Relaxed point defects in YCa3Ni6 (P2/m)

Each is one defect in a periodic cell, named by the atoms that it adds and removes. Nearby atoms may have rearranged, and its site needn't be the most stable one. Unless it was free, the lattice is the bulk crystal's, which may come from another functional.

One interstitial H atom (Ca6HNi12Y2), relaxed in r2SCAN with the lattice free:
21
Lattice="0 4.9958 0 0.1292 0 7.4291 9.6149 0 -0.0005" pbc="T T T"
Ni 0.03 4.96 0.016
Ni 4.736 2.462 0.096
Ca 1.552 2.462 0.697
Ca 6.331 4.96 0.726
Ni 3.922 1.199 1.92
Ni 8.837 1.181 1.921
Ni 3.921 3.725 1.92
Ni 8.837 3.742 1.921
Ca 6.354 2.462 2.988
Y 1.581 4.96 3.013
Ni 9.676 2.462 3.724
Ni 4.895 4.96 3.719
Y 8.183 4.96 4.416
Ca 3.384 2.462 4.476
Ni 0.925 1.175 5.517
Ni 0.925 3.749 5.517
Ni 5.807 1.166 5.554
Ni 5.807 3.757 5.554
H 6.129 2.462 6.508
Ca 3.405 4.96 6.749
Ca 8.324 2.462 6.765
